Relaxed structures: P2/c InNbO4(010) on P2/c InTaO4(010)

1 cell of InNbO4(010) on 1 of InTaO4(010), with [100] along [100]; the film is strained by +0.4% and −0.4% in the plane and +0.1% along its normal. The learned potential PET-MAD placed the film on the substrate, for up to three pairs of terminations. DFT then relaxed up to 6 Å on each side of the interface, with the rest of the substrate held and the rest of the film rigid, and the same atoms of each slab alone.

The interface (16 In, 8 Nb, 64 O and 8 Ta atoms), relaxed in r2SCAN+rVV10:
96
Lattice="4.8373 0 0 0.1197 5.1607 0 0 0 60.48" pbc="T T F"
O 3.59 0.309 7.83
O 1.304 2.278 7.83
In 4.924 3.875 8.368
Ta 2.445 1.293 8.949
O 3.54 2.853 9.468
O 1.474 4.894 9.468
O 3.467 0.305 10.617
O 1.427 2.276 10.615
Ta 2.508 3.87 11.062
In 0.03 1.29 11.869
O 3.744 3.086 12.243
O 1.271 4.654 12.242
O 3.685 0.511 13.597
O 1.212 2.07 13.597
In 0.09 3.87 13.938
Ta 2.449 1.29 14.798
O 3.526 2.906 15.21
O 1.491 4.835 15.21
O 3.466 0.326 16.39
O 1.431 2.255 16.39
Ta 2.508 3.87 16.802
In 0.03 1.29 17.662
O 3.745 3.091 18.003
O 1.272 4.65 18.003
O 3.685 0.511 19.379
O 1.212 2.07 19.379
In 0.09 3.87 19.72
Ta 2.449 1.29 20.579
O 3.526 2.906 20.991
O 1.491 4.835 20.991
O 3.466 0.326 22.172
O 1.431 2.255 22.172
Ta 2.508 3.87 22.584
In 0.03 1.29 23.444
O 3.745 3.091 23.785
O 1.272 4.65 23.785
O 3.687 0.508 25.148
O 1.213 2.07 25.149
In 0.091 3.87 25.495
Ta 2.45 1.289 26.344
O 3.529 2.902 26.759
O 1.491 4.837 26.759
O 3.469 0.322 27.936
O 1.433 2.257 27.936
Ta 2.512 3.869 28.355
In 0.033 1.288 29.197
O 3.75 3.088 29.547
O 1.274 4.65 29.548
O 3.691 0.503 30.906
O 1.217 2.071 30.906
In 0.095 3.868 31.271
Nb 2.453 1.287 32.09
O 3.537 2.888 32.522
O 1.492 4.846 32.522
O 3.477 0.308 33.703
O 1.435 2.263 33.703
Nb 2.518 3.866 34.138
In 0.038 1.285 34.952
O 3.755 3.083 35.319
O 1.279 4.648 35.319
O 3.694 0.506 36.676
O 1.22 2.066 36.676
In 0.098 3.866 37.045
Nb 2.457 1.286 37.861
O 3.538 2.889 38.297
O 1.496 4.844 38.297
O 3.478 0.308 39.48
O 1.436 2.264 39.48
Nb 2.517 3.866 39.916
In 0.038 1.286 40.732
O 3.753 3.086 41.101
O 1.28 4.647 41.101
O 3.694 0.506 42.465
O 1.22 2.066 42.465
In 0.098 3.866 42.834
Nb 2.457 1.286 43.649
O 3.538 2.889 44.086
O 1.496 4.844 44.086
O 3.478 0.308 45.268
O 1.436 2.264 45.268
Nb 2.517 3.866 45.705
In 0.038 1.286 46.52
O 3.753 3.086 46.889
O 1.28 4.647 46.889
O 3.695 0.497 48.229
O 1.216 2.074 48.23
In 0.098 3.867 48.634
Nb 2.458 1.288 49.39
O 3.548 2.859 49.871
O 1.485 4.877 49.871
O 3.488 0.25 51.016
O 1.422 2.33 51.015
Nb 2.512 3.872 51.575
In 0.034 1.295 52.08
O 3.651 2.878 52.671
O 1.375 4.867 52.669

The strained slab of P2/c InNbO4(010) alone (8 In, 8 Nb and 32 O atoms), relaxed in r2SCAN+rVV10:
48
Lattice="4.8373 0 0 0.1197 5.1607 0 0 0 35.84" pbc="T T F"
O 3.594 0.299 7.032
O 1.321 2.275 7.033
In 0.099 3.868 7.61
Nb 2.458 1.287 8.131
O 3.56 2.826 8.694
O 1.476 4.908 8.694
O 3.491 0.278 9.825
O 1.427 2.295 9.825
Nb 2.519 3.866 10.305
In 0.041 1.286 11.067
O 3.754 3.076 11.472
O 1.284 4.656 11.472
O 3.696 0.504 12.813
O 1.223 2.065 12.813
In 0.101 3.865 13.182
Nb 2.46 1.285 13.998
O 3.541 2.888 14.434
O 1.499 4.843 14.434
O 3.481 0.307 15.617
O 1.439 2.262 15.617
Nb 2.52 3.865 16.053
In 0.041 1.285 16.869
O 3.756 3.085 17.238
O 1.283 4.646 17.238
O 3.696 0.504 18.602
O 1.223 2.065 18.602
In 0.101 3.865 18.971
Nb 2.46 1.285 19.787
O 3.541 2.888 20.223
O 1.499 4.843 20.223
O 3.481 0.307 21.405
O 1.439 2.262 21.405
Nb 2.52 3.865 21.842
In 0.041 1.285 22.657
O 3.756 3.085 23.026
O 1.283 4.646 23.026
O 3.698 0.496 24.366
O 1.219 2.073 24.367
In 0.101 3.866 24.771
Nb 2.461 1.287 25.527
O 3.551 2.858 26.008
O 1.488 4.876 26.008
O 3.491 0.248 27.153
O 1.425 2.329 27.152
Nb 2.515 3.87 27.712
In 0.037 1.293 28.217
O 3.654 2.877 28.808
O 1.378 4.866 28.806
